Relaxed structures: amorphous SiO2/HfO2 with an oxide layer of 75% Ta and 25% Po

Each slab has the added oxide between SiO2 below and HfO2 above. Learned potentials melted, quenched and relaxed it. DFT then relaxed only its middle, for up to 12 steps.

A slab (Hf24O115Po2Si24Ta6), relaxed in r2SCAN:
171
Lattice="10.5 0 0 0 10.5 0 0 0 30" pbc="T T F"
O 8.519 3.264 5.433
O 7.074 5.351 5.362
O 4.987 6.878 5.522
O 9.658 9.838 5.554
O 0.181 1.954 5.702
O 0.359 4.674 5.714
O 10.15 7.222 5.725
O 5.812 2.971 5.8
O 3.707 4.437 5.837
O 2.232 6.563 5.792
O 7.643 7.976 5.803
Si 7.146 3.866 6.031
Si 6.57 6.749 6.013
Si 9.993 3.36 6.125
Si 3.713 6.039 6.185
Si 9.18 8.419 6.23
Si 0.732 6.16 6.294
Si 0.029 0.477 6.353
O 3.584 1.677 6.445
Si 4.358 3.107 6.534
O 1.559 10.446 6.562
Si 2.772 0.63 7.404
O 6.54 6.491 7.601
O 9.819 3.483 7.736
O 7.267 3.893 7.655
O 9.779 0.637 7.798
O 3.912 6.239 7.789
O 9.44 8.628 7.849
O 0.684 6.24 7.924
O 3.672 9.899 8.005
O 4.418 3.445 8.104
O 2.139 1.494 8.632
Si 8.556 4.02 8.61
Si 5.299 6.483 8.613
O 8.817 5.601 8.933
Si 9.726 9.904 8.874
O 5.193 7.987 9.248
Si 10.289 6.197 9.255
Si 4.227 9.29 9.41
Si 4.486 3.864 9.646
O 5.39 5.25 9.703
O 0.57 10.208 9.791
O 8.45 9.986 9.865
Si 1.441 1.101 10.041
O 8.49 3.176 9.998
O 4.956 0.039 10.134
O 10.088 7.542 10.144
O 2.989 4.126 10.176
O 0.634 5.207 10.206
O 2.963 8.878 10.321
O 0.42 2.247 10.547
O 4.962 2.617 10.566
Si 2.06 5.136 10.973
O 2.695 1.089 11.077
Si 4.33 1.194 11.099
Si 9.463 2.574 11.174
O 2.874 6.504 11.155
Si 8.355 10.184 11.48
Si 2.675 8.036 11.672
O 8.89 1.191 11.79
Si 10.172 7.751 11.769
O 6.878 10.021 12.068
O 1.145 8.204 12.154
O 9.171 8.944 12.166
O 9.582 3.693 12.36
O 1.568 4.67 12.444
O 9.834 6.321 12.51
O 4.798 0.964 12.621
Si 0.029 4.878 12.947
O 3.53 8.502 12.915
Si 6.008 0.125 13.309
Po 6.873 5.926 13.6
O 5.144 6.773 13.571
O 6.931 1.131 14.187
O 5.566 9.468 14.334
O 6.117 4.316 14.454
O 0.236 4.872 14.546
Ta 4.145 8.138 14.747
O 3.307 3.996 14.953
O 7.68 6.997 15.081
O 2.701 6.8 15.157
O 3.047 9.562 15.411
Ta 1.94 5.119 15.463
Ta 5.031 3.45 15.834
O 4.387 1.672 15.985
Po 7.01 0.794 16.216
O 8.998 1.121 16.178
O 5.285 7.505 16.226
O 1.807 1.8 16.384
O 6.764 2.75 16.48
Ta 3.07 0.358 16.793
Ta 7.095 7.424 16.9
O 1.478 4.856 17.176
O 8.037 9.01 17.188
Hf 0.112 1.282 17.252
O 4.759 4.464 17.287
O 4.741 10.038 17.361
O 1.278 10.051 17.387
O 7.966 5.947 17.565
O 10.459 2.768 18.601
O 3.027 0.492 18.932
O 6.436 8.206 18.932
O 9.897 0.328 19.012
O 3.012 3.117 19.043
O 6.639 0.361 19.082
O 6.469 3.232 19.092
O 9.994 8.314 19.147
Hf 8.033 4.578 19.206
O 3.019 5.635 19.197
O 3.026 8.465 19.178
Hf 1.331 4.338 19.258
O 9.977 5.343 19.258
O 6.273 5.727 19.252
Hf 8.245 9.479 19.342
Hf 4.77 9.613 19.306
Hf 4.664 4.303 19.392
Hf 1.232 9.46 19.4
Hf 10.044 1.743 20.548
Hf 6.58 1.778 20.542
O 8.415 2.902 20.528
Hf 3.007 1.763 20.57
Hf 10.023 6.871 20.596
Hf 2.989 6.987 20.629
Ta 6.403 6.996 20.645
O 1.225 2.879 20.819
O 8.089 8.045 20.809
O 4.757 2.834 20.854
O 1.225 8.038 20.889
O 4.856 8.101 20.879
O 1.26 0.301 20.961
O 4.733 0.327 20.972
O 8.3 0.322 21.033
O 1.26 5.572 21.032
O 8.087 5.59 20.994
O 4.758 5.609 21.109
O 2.989 1.477 22.7
O 6.495 1.474 22.7
O 9.992 1.477 22.703
O 2.989 6.728 22.702
O 6.494 6.724 22.697
O 9.995 6.725 22.697
O 2.993 4.198 22.897
O 6.493 4.197 22.89
O 9.993 4.197 22.899
O 2.992 9.45 22.899
O 6.494 9.446 22.893
O 9.992 9.448 22.894
Hf 1.241 0.064 23.186
Hf 4.743 0.061 23.182
Hf 8.243 0.063 23.184
Hf 1.243 5.313 23.185
Hf 4.743 5.312 23.181
Hf 8.243 5.311 23.18
Hf 2.993 2.725 24.286
Hf 6.492 2.726 24.283
Hf 9.992 2.726 24.289
Hf 2.991 7.976 24.287
Hf 6.493 7.974 24.283
Hf 9.992 7.975 24.283
O 1.242 1.431 24.66
O 4.742 1.429 24.655
O 8.243 1.431 24.659
O 1.243 3.874 24.713
O 4.744 3.871 24.708
O 8.239 3.874 24.71
O 1.24 6.681 24.66
O 4.744 6.678 24.655
O 8.244 6.68 24.653
O 1.24 9.123 24.711
O 4.743 9.12 24.709
O 8.241 9.122 24.71

A slab (Hf24O115Po2Si24Ta6), relaxed in r2SCAN:
171
Lattice="10.5 0 0 0 10.5 0 0 0 30" pbc="T T F"
O 1.726 0.815 5.411
O 8.563 4.352 5.465
O 8.873 7.211 5.544
O 9.904 9.843 5.532
O 4.494 1.259 5.61
O 7.326 1.817 5.735
O 9.898 2.016 5.769
O 2.766 3.223 5.792
O 5.592 3.574 6.016
Si 0.227 0.651 6.073
Si 2.967 1.622 6.103
Si 8.208 5.837 6.121
O 6.58 5.995 6.073
Si 8.563 2.838 6.15
Si 5.797 2.002 6.278
O 1.761 5.754 6.297
Si 9.53 8.482 6.36
Si 2.728 4.519 6.746
Si 5.654 4.928 6.882
O 0.451 7.987 6.914
O 4.114 5.325 7.007
Si 1.43 6.865 7.448
O 8.553 8.902 7.573
O 0.432 0.506 7.689
O 2.876 1.287 7.697
O 8.64 5.703 7.691
O 5.712 1.647 7.849
O 8.455 3.114 7.764
O 2.737 7.598 8.078
O 2.188 3.916 8.161
O 6.353 4.644 8.328
Si 7.969 4.474 8.538
Si 1.719 0.686 8.672
O 0.811 6.047 8.7
O 6.681 10.021 8.991
Si 8.082 9.222 9.071
Si 5.956 0.928 9.244
O 2.242 9.805 9.293
Si 1.674 4.862 9.41
Si 2.788 8.318 9.512
O 7.885 7.803 9.858
O 1.385 1.573 9.982
O 4.35 8.229 9.998
O 9.104 10.123 9.965
O 4.612 0.634 10.124
O 8.347 4.46 10.082
O 6.863 1.896 10.171
O 0.614 4.096 10.353
O 2.798 5.475 10.402
O 1.895 7.731 10.729
Si 7.772 7.673 11.474
Si 1.363 1.306 11.585
Si 4.739 8.108 11.554
Si 9.266 10.217 11.598
Si 4.355 0.54 11.722
Si 8.224 4.612 11.679
Si 7.02 1.883 11.785
Si 2.363 6.514 11.765
O 0.306 0.115 11.91
O 6.29 8.154 11.892
Si 0.611 4.107 11.967
O 7.814 6.143 11.992
O 2.896 1.099 12.098
O 8.821 8.73 12.121
O 8.265 0.903 12.151
O 7.206 3.448 12.231
O 3.97 6.849 12.26
O 4.2 9.49 12.284
O 5.623 1.3 12.427
O 0.949 2.609 12.454
O 9.607 4.394 12.458
O 1.613 5.236 12.549
O 1.695 7.562 13.139
Po 2.88 8.439 14.408
O 9.481 9.799 14.562
O 3.746 2.617 14.683
O 1.999 10.246 14.72
Po 4.844 4.628 14.831
O 6.348 3.38 15.182
O 6.02 6.276 15.247
O 4.527 10.307 15.253
Ta 3.01 1.21 15.543
O 1.933 7.578 16.031
O 1.4 2.226 16.064
O 9.085 3.207 16.134
O 10.449 5.338 16.15
O 7.092 9.124 16.243
Ta 8.987 9.607 16.199
O 6.47 1.238 16.757
Ta 7.365 3.004 16.79
O 4.346 4.996 16.808
Ta 5.559 10.106 16.798
Ta 0.336 3.491 16.894
O 9.291 0.74 17.052
O 9.879 8.1 17.056
O 3.788 1.12 17.247
Hf 6.031 6.475 17.223
Ta 0.832 6.596 17.189
O 4.78 8.175 17.292
O 6.94 4.659 17.461
O 1.701 4.748 17.612
O 10.39 2.851 18.598
O 7.454 7.08 18.64
O 7.688 2.456 18.705
O 2.401 6.79 18.714
Hf 3.503 4.643 18.77
O 5.236 10.149 18.788
O 10.34 6.491 18.881
O 2.524 2.818 18.984
O 10.437 9.843 18.999
O 7.923 9.882 18.983
Hf 9.234 1.043 19.107
O 2.728 9.941 19.085
O 5 6.146 19.157
Hf 3.871 8.269 19.209
O 4.984 3.246 19.287
Hf 9.228 8.201 19.26
Hf 3.879 1.307 19.355
Hf 6.642 2.856 20.402
Hf 6.597 6.581 20.43
Hf 1.147 2.999 20.483
Hf 1.19 6.39 20.51
Hf 1.285 9.915 20.506
Hf 6.558 9.995 20.463
O 0.132 1.24 20.616
O 5.37 8.294 20.582
O 5.405 1.183 20.736
O 2.766 4.83 20.727
O 0.189 4.678 20.78
O 7.342 4.725 20.819
O 0.105 8.143 20.796
O 7.95 1.192 20.896
O 2.66 8.144 20.941
O 7.922 8.147 20.939
O 2.645 1.185 20.973
O 1.502 2.949 22.582
O 6.752 2.949 22.588
O 1.5 6.45 22.584
O 6.749 6.451 22.589
O 1.499 9.948 22.583
O 6.748 9.95 22.589
O 4.031 2.95 22.782
O 9.279 2.95 22.786
O 4.028 6.449 22.783
O 9.277 6.452 22.786
O 4.027 9.95 22.783
O 9.276 9.95 22.786
Hf 2.916 1.2 23.066
Hf 8.166 1.201 23.074
Hf 2.918 4.698 23.067
Hf 8.167 4.7 23.073
Hf 2.915 8.199 23.067
Hf 8.164 8.201 23.076
Hf 0.254 2.949 24.17
Hf 5.502 2.948 24.173
Hf 5.5 6.448 24.173
Hf 0.253 6.45 24.17
Hf 0.253 9.949 24.17
Hf 5.499 9.949 24.173
O 1.548 1.2 24.538
O 6.797 1.199 24.546
O 1.548 4.697 24.538
O 6.797 4.699 24.543
O 1.548 8.2 24.541
O 6.796 8.199 24.548
O 4.355 1.2 24.596
O 9.607 1.201 24.599
O 4.356 4.699 24.597
O 9.609 4.702 24.598
O 4.355 8.199 24.595
O 9.608 8.202 24.599

A slab (Hf24O115Po2Si24Ta6), relaxed in r2SCAN:
171
Lattice="10.5 0 0 0 10.5 0 0 0 30" pbc="T T F"
O 9.453 1.031 5.428
O 2.692 1.472 5.441
O 0.976 9.902 5.42
O 9.105 8.671 5.627
O 3.424 9.337 5.614
O 3.265 4.152 5.663
O 4.354 6.725 5.687
O 8.498 3.562 5.81
Si 9.963 10.041 5.94
Si 2.359 10.477 6.035
O 0.69 3.065 6.059
O 5.934 4.643 6.098
Si 9.647 2.476 6.223
Si 2.338 2.895 6.191
O 8.193 6.123 6.154
Si 4.397 5.188 6.301
Si 4.208 8.184 6.434
Si 7.524 4.675 6.538
O 5.645 8.907 6.712
Si 8.807 7.499 6.76
O 10.143 7.243 7.623
O 9.979 10.101 7.562
O 2.252 0.192 7.668
O 2.799 2.696 7.748
O 9.347 2.107 7.786
O 3.351 7.867 7.787
O 7.481 0.161 7.914
O 3.961 5.355 7.87
O 7.769 8.031 7.867
Si 6.704 9.219 7.897
O 7.533 4.379 8.125
Si 9.003 0.622 8.344
Si 2.952 1.328 8.612
Si 3.072 6.487 8.622
O 1.5 6.109 8.755
O 4.458 0.77 8.876
Si 10.455 6.445 8.972
O 9.8 4.973 9.132
O 6.002 9.192 9.351
Si 8.313 4.462 9.535
O 9.381 0.283 9.886
O 2.202 1.569 10.047
Si 5.031 10.269 10.039
O 3.534 6.843 10.121
O 9.845 7.394 10.141
O 8.226 3.013 10.271
O 1.533 8.722 10.326
O 7.835 5.535 10.682
O 3.87 9.428 10.725
Si 2.953 8.143 10.895
Po 10.211 9.18 11.051
O 5.683 0.562 11.282
O 0.03 2.613 11.286
Si 1.449 1.891 11.455
Si 8.969 2.706 11.697
O 1.191 0.441 12.222
Si 8.312 5.596 12.245
O 4.793 2.675 12.411
O 2.259 2.939 12.388
O 2.932 7.694 12.427
O 8.537 1.351 12.468
O 8.675 4.042 12.629
O 9.634 6.495 12.647
Si 5.077 1.096 12.687
O 7.134 6.357 13.038
O 0.649 8.575 13.119
O 3.717 0.258 13.169
Si 3.589 3.448 13.162
O 3.743 5.058 13.23
O 7.33 9.09 13.271
Si 0.125 7.157 13.747
O 6.124 0.979 13.882
Si 6.755 7.709 13.862
Ta 2.097 10.086 13.857
Ta 7.941 0.479 14.118
O 1.315 6.09 14.127
Ta 3.405 6.759 14.062
O 5.142 7.487 14.091
O 9.616 9.917 14.623
O 3.607 2.858 14.67
O 2.656 8.593 14.788
O 8.53 1.976 15.119
O 1.877 0.937 15.17
O 10.02 7.304 15.247
O 7.414 7.63 15.377
O 7.426 5.041 15.723
Si 2.535 2.353 15.764
O 3.112 6.095 15.871
O 7.445 10.098 15.861
O 1.521 3.58 15.985
Ta 8.878 8.944 16.058
Hf 0.931 5.482 16.179
O 6.074 2.872 16.53
Hf 8.025 3.247 16.5
Ta 7.17 6.344 16.97
O 5.404 6.841 17.041
O 9.716 4.467 17.071
O 3.339 2.048 17.17
O 3.974 9.326 17.212
O 1.327 7.07 17.367
Hf 3.542 7.378 17.544
O 8.789 7.391 17.538
O 9.642 10.039 17.455
Po 4.788 3.299 17.977
O 8.335 2.486 18.368
O 6.961 5.077 18.423
O 6.588 9.134 18.643
O 1.023 5.052 18.744
Hf 4.86 10.098 18.726
O 5.596 1.656 18.881
O 3.574 5.89 18.943
Hf 10.478 7.102 18.932
O 1.116 9.066 18.887
O 0.519 1.732 18.989
Hf 9.953 3.702 19.123
Ta 10.193 10.419 19.196
O 3.955 8.36 19.537
O 9.27 5.69 19.741
O 3.3 3.325 19.916
O 9.394 8.595 19.88
O 3.3 0.31 19.994
O 8.643 0.394 20.189
Hf 7.249 1.943 20.224
Hf 2.349 5.13 20.224
Hf 2.072 1.863 20.387
Hf 7.415 5.22 20.409
Hf 2.353 8.987 20.436
Hf 7.451 8.957 20.367
O 8.629 3.453 20.63
O 1.297 7.068 20.666
O 6.138 3.629 20.822
O 6.646 7.092 20.814
O 0.899 0.065 20.913
O 6.2 0.072 20.867
O 0.887 3.579 20.855
O 2.171 1.843 22.504
O 7.421 1.842 22.506
O 2.17 5.337 22.502
O 7.42 5.339 22.507
O 2.169 8.842 22.499
O 7.418 8.84 22.505
O 4.892 1.838 22.694
O 10.143 1.845 22.7
O 4.892 5.335 22.698
O 10.141 5.341 22.698
O 4.891 8.836 22.696
O 10.141 8.842 22.7
Hf 0.757 0.093 22.986
Hf 6.008 0.088 22.986
Hf 0.76 3.593 22.988
Hf 6.01 3.587 22.987
Hf 0.755 7.091 22.983
Hf 6.006 7.087 22.987
Hf 3.424 1.836 24.087
Hf 8.673 1.842 24.091
Hf 3.421 5.334 24.088
Hf 8.673 5.339 24.091
Hf 3.419 8.836 24.085
Hf 8.669 8.84 24.09
O 2.127 0.088 24.459
O 4.569 0.087 24.509
O 7.376 0.09 24.462
O 9.818 0.092 24.511
O 2.129 3.591 24.463
O 4.571 3.583 24.512
O 7.378 3.59 24.463
O 9.821 3.593 24.516
O 2.125 7.092 24.455
O 4.566 7.085 24.511
O 7.375 7.093 24.462
O 9.817 7.089 24.512

A slab (Hf24O115Po2Si24Ta6), relaxed in r2SCAN:
171
Lattice="10.5 0 0 0 10.5 0 0 0 30" pbc="T T F"
O 9.097 1.572 5.389
O 8.231 4.339 5.478
O 7.171 6.848 5.479
O 8.261 9.441 5.535
O 0.413 10.182 5.779
Si 9.341 0.075 6.04
O 5.529 4.785 6.15
O 3.192 10.084 6.13
Si 8.939 3.014 6.181
Si 7.1 5.345 6.16
Si 7.196 8.347 6.167
O 5.653 8.899 6.185
O 5.599 0.946 6.364
O 2.897 3.779 6.603
O 10.487 3.394 6.692
Si 4.717 10.113 6.75
Si 1.708 10.411 6.762
O 1.726 1.472 7.201
O 7.702 2.66 7.205
Si 4.393 4.19 7.208
Si 1.526 3.075 7.266
Si 6.295 1.896 7.502
O 9.164 0.213 7.658
O 7.541 5.536 7.719
O 7.702 8.119 7.697
O 5.116 2.912 7.904
O 1.435 9.415 8.019
O 4.138 5.215 8.441
O 4.487 10.1 8.359
O 6.744 0.899 8.693
Si 7.386 6.855 8.663
O 1.603 3.578 8.799
O 3.323 7.674 8.838
Si 8.28 0.438 8.979
O 5.848 6.997 9.162
Si 2.169 8.687 9.267
Si 4.175 6.443 9.551
O 8.953 1.703 9.81
Si 4.299 10.393 9.938
O 8.283 6.438 9.992
O 8.075 9.714 10.003
Si 1.93 4.304 10.198
O 2.723 5.66 10.222
O 2.829 9.819 10.228
O 1.061 8.046 10.271
O 4.206 1.376 10.598
O 7.65 3.879 10.833
O 5.471 9.659 10.782
O 0.476 4.607 10.892
Si 8.187 2.348 11.087
Si 7.955 5.452 11.246
O 4.496 6.785 11.209
Si 6.967 10.068 11.154
O 2.578 3.245 11.254
O 7.086 1.175 11.49
Si 3.353 1.994 11.83
Si 0.989 8.154 11.864
O 6.802 6.085 12.183
O 10.13 9.002 12.182
Si 0.222 5.275 12.314
O 9.104 2.452 12.433
O 9.131 5.482 12.373
O 7.436 9.118 12.377
Si 5.268 6.442 12.533
O 2.286 0.973 12.573
O 0.889 6.721 12.587
O 2.238 8.835 12.675
O 4.292 2.408 13.093
Si 8.859 9.193 13.113
O 4.874 5.069 13.395
Si 2.296 10.197 13.543
O 0.802 4.418 13.575
O 5.183 7.662 13.65
O 8.803 0.111 13.957
O 6.648 2.515 14.131
Ta 8.478 2.356 14.225
Ta 4.904 3.543 14.496
O 8.88 8.272 14.463
O 0.985 10.021 14.562
O 3.528 10.272 14.644
O 8.71 4.083 14.893
O 0.013 2.292 14.986
O 3.087 3.965 15.128
Ta 1.242 3.879 15.298
Ta 4.928 8.297 15.44
Po 7.557 5.74 15.459
O 3.152 7.678 15.731
O 6.674 9.477 15.726
O 6.064 4.433 15.78
Po 1.177 8.296 15.803
Ta 8.45 9.74 15.79
O 8.516 1.274 15.912
O 0.707 5.303 16.349
O 5.821 6.996 16.254
O 4.648 2.182 16.357
Hf 3.281 0.699 16.509
O 1.786 2.127 16.525
Ta 10.422 1.424 16.778
O 9.672 8.377 16.826
O 4.447 9.566 17.021
O 1.448 9.937 17.077
O 8.52 5.765 17.175
O 9.838 2.957 17.545
O 9.236 0.025 17.58
Hf 10.227 5.962 18.202
Hf 5.238 2.607 18.302
O 6.678 3.868 18.481
O 1.167 7.598 18.471
O 3.586 0.956 18.603
O 6.295 0.86 18.709
O 6.36 8.211 18.694
O 0.666 1.081 18.846
O 1.234 4.524 18.844
Hf 10.23 9.217 18.797
Hf 5.117 9.69 18.924
O 9.255 7.464 19.316
Hf 10.457 3.037 19.455
O 3.914 3.432 19.46
O 9.307 4.772 19.59
O 3.616 6.308 19.989
Hf 2.233 0.684 20.13
O 3.499 9.412 20.111
O 8.752 9.783 20.086
Hf 7.462 4.245 20.221
Hf 2.295 7.695 20.245
Hf 7.517 7.926 20.216
Hf 2.634 4.625 20.293
Hf 7.536 0.874 20.35
O 8.817 2.406 20.366
O 1.018 9.557 20.564
O 6.744 6.085 20.725
O 1.451 2.587 20.779
O 6.295 2.564 20.802
O 6.278 9.669 20.801
O 1.138 6.151 20.858
O 2.331 0.842 22.407
O 7.583 0.85 22.414
O 2.333 4.346 22.408
O 7.583 4.34 22.414
O 2.333 7.844 22.412
O 7.582 7.844 22.413
O 5.055 0.846 22.603
O 10.304 0.844 22.603
O 5.056 4.343 22.607
O 10.306 4.346 22.605
O 5.056 7.844 22.607
O 10.304 7.845 22.606
Hf 0.92 2.595 22.889
Hf 6.173 2.594 22.899
Hf 0.921 6.095 22.895
Hf 6.17 6.093 22.896
Hf 0.92 9.595 22.893
Hf 6.17 9.596 22.894
Hf 3.584 0.843 23.992
Hf 8.836 0.844 23.997
Hf 3.583 4.342 23.995
Hf 8.836 4.343 23.998
Hf 3.585 7.843 23.996
Hf 8.835 7.844 23.997
O 2.29 2.595 24.362
O 4.731 2.592 24.421
O 7.541 2.597 24.377
O 9.984 2.593 24.418
O 2.29 6.095 24.37
O 4.731 6.093 24.421
O 7.541 6.096 24.369
O 9.982 6.094 24.421
O 2.29 9.598 24.367
O 4.731 9.594 24.418
O 7.54 9.598 24.367
O 9.982 9.594 24.421

A slab (Hf24O115Po2Si24Ta6), relaxed in r2SCAN:
171
Lattice="10.5 0 0 0 10.5 0 0 0 30" pbc="T T F"
O 8.393 4.509 5.206
O 8.244 7.063 5.196
O 7.973 9.884 5.281
O 0.347 5.81 5.417
O 7.394 2.097 5.548
O 5.726 4.216 5.681
O 3.001 4.612 5.71
Si 9.213 5.822 5.732
O 9.852 1.128 5.884
Si 7.237 3.66 5.985
Si 8.273 8.459 6.037
Si 8.248 0.815 6.057
O 0.649 3.451 6.128
Si 1.443 4.853 6.221
O 4.195 2.248 6.317
Si 4.308 3.884 6.404
O 9.821 8.393 6.474
Si 0.405 1.994 6.764
O 1.873 1.411 7.015
O 1.326 9.439 7.284
Si 3.43 1.327 7.405
O 9.158 5.789 7.359
O 7.431 8.527 7.453
O 3.8 10.243 7.509
O 7.784 0.582 7.61
O 7.485 3.846 7.597
O 1.698 5.361 7.751
Si 0.031 8.687 7.877
O 4.382 4.26 8.008
O 3.086 7.684 8.071
Si 2.68 9.255 8.132
O 10.147 2.132 8.16
Si 8.338 4.94 8.455
Si 7.905 9.722 8.491
Si 1.965 6.646 8.69
O 0.535 7.417 8.747
O 9.495 9.501 8.821
O 3.798 1.893 8.877
Si 4.486 3.318 9.318
O 7.335 5.729 9.442
O 9.233 4.109 9.516
Si 10.024 2.719 9.646
O 2.37 9.894 9.634
O 6.881 9.786 9.7
O 5.962 3.503 9.964
O 0.976 3.154 10.156
O 2.301 6.215 10.209
O 3.52 3.769 10.498
Si 6.518 4.915 10.613
O 9.379 1.611 10.655
Si 2.149 0.008 11.136
O 5.328 5.831 11.137
Si 2.206 3.165 11.168
Si 6.901 9.419 11.263
O 2.435 1.59 11.535
O 0.584 10.256 11.5
O 6.432 7.926 11.562
O 8.448 9.761 11.705
Si 9.629 0.435 11.761
Si 2.29 5.988 11.818
O 7.455 4.544 11.903
O 3.214 9.675 12.03
O 5.852 10.392 12.051
O 1.979 4.393 12.258
O 0.951 6.768 12.419
Si 5.266 6.959 12.405
O 3.584 6.591 12.554
Si 4.571 9.824 12.904
O 9.464 0.952 13.288
Si 7.388 5.113 13.421
O 4.975 8.362 13.498
O 6.18 6.184 13.562
O 8.865 5.759 13.74
O 4.309 0.462 14.036
Ta 10.38 6.829 13.959
O 9.675 8.495 14.303
Po 8.239 10.146 14.448
O 7.125 3.953 14.514
O 1.469 0.239 14.906
O 1.013 6.171 15.238
O 6.982 1.388 15.53
O 0.28 2.885 15.521
Po 2.671 4.691 15.511
Ta 3.265 0.176 15.584
O 4.447 3.184 15.599
O 3.427 8.883 15.687
O 4.035 6.064 15.85
O 6.659 9.295 15.891
Ta 6.232 3.103 15.955
O 9.256 0.181 16.077
Hf 5.15 7.75 16.062
Ta 0.446 1.265 16.163
O 6.971 6.812 16.332
O 2.353 1.518 16.91
O 4.635 0.37 16.96
Hf 6.768 0.207 17.324
O 6.626 4.482 17.262
O 2.006 4.46 17.363
O 9.449 6.114 17.448
O 6.262 2.164 17.809
Ta 7.681 6.067 17.829
O 5.051 8.009 17.981
O 0.226 1.356 18.138
O 2.117 9.622 18.232
O 10.29 3.924 18.643
O 2.372 6.887 18.642
O 8.204 0.146 18.726
Hf 0.629 5.813 18.681
Hf 3.71 0.213 18.772
Hf 1.658 2.866 18.763
O 7.431 7.481 19.178
O 0.063 7.89 19.244
O 5.73 10.355 19.155
Hf 6.106 3.515 19.285
O 4.407 4.366 19.296
O 7.68 4.734 19.531
O 3.11 1.815 19.599
Ta 1.922 8.395 19.648
Hf 9.972 0.7 19.858
O 1.848 4.533 19.931
Hf 5.45 8.143 19.98
O 3.671 9.135 20.196
O 8.462 2.057 20.305
Hf 9.391 3.857 20.417
O 9.989 5.853 20.483
Hf 7.063 0.527 20.557
O 0.487 2.353 20.64
Hf 8.959 7.704 20.559
O 0.961 9.939 20.727
O 5.945 2.299 20.841
Hf 3.501 5.235 20.828
O 5.211 6.368 20.799
O 8.894 9.764 20.981
O 2.182 6.833 21.229
O 6.303 9.333 21.398
O 7.771 6.96 22.023
O 10.107 7.898 22.283
O 9.581 3.905 22.452
O 4.39 4.342 22.575
Hf 0.315 9.872 22.649
O 4.407 0.962 22.734
O 7.021 0.961 22.684
O 9.728 1.065 22.712
O 6.918 4.407 22.693
O 4.457 7.812 22.699
O 1.636 4.435 22.917
Hf 0.966 6.431 22.9
Hf 5.897 2.689 23.07
Hf 6.003 6.222 23.1
O 1.708 0.776 23.242
Hf 0.565 2.633 23.177
O 1.729 8.38 23.447
Hf 5.804 9.901 23.413
Hf 8.579 7.643 23.772
O 6.603 8.17 23.902
Hf 8.49 4.335 24.096
O 9.882 6.068 24.108
Hf 8.358 1.022 24.248
Hf 3.184 4.438 24.22
O 9.318 9.543 24.211
Hf 3.283 1.158 24.381
Hf 3.424 7.784 24.357
O 4.53 2.759 24.61
O 7.251 2.774 24.578
O 4.609 6.05 24.619
O 7.452 6.009 24.598
O 9.726 2.692 24.73
O 2.154 6.193 24.661
O 2.053 2.768 24.782
O 3.985 9.739 24.805
O 6.741 0.079 24.988
